Relaxed structures: Na3CuBr4

In Na3CuBr4, every Br atom was replaced by Cl or I. Each began in the structure of Na3CuBr4, and the atoms and the lattice relaxed within its symmetry.

Na3CuCl4 (P-43m), held on the lattice of Na3CuBr4, relaxed in PBE:
{"group": "P-43m", "cell": {"a": 6.378}, "sites": [["Cl", "4e", 0.2763, 0.2763, 0.7237], ["Cu", "1b", 0.5, 0.5, 0.5], ["Na", "3d", 0, 0, 0.5]]}
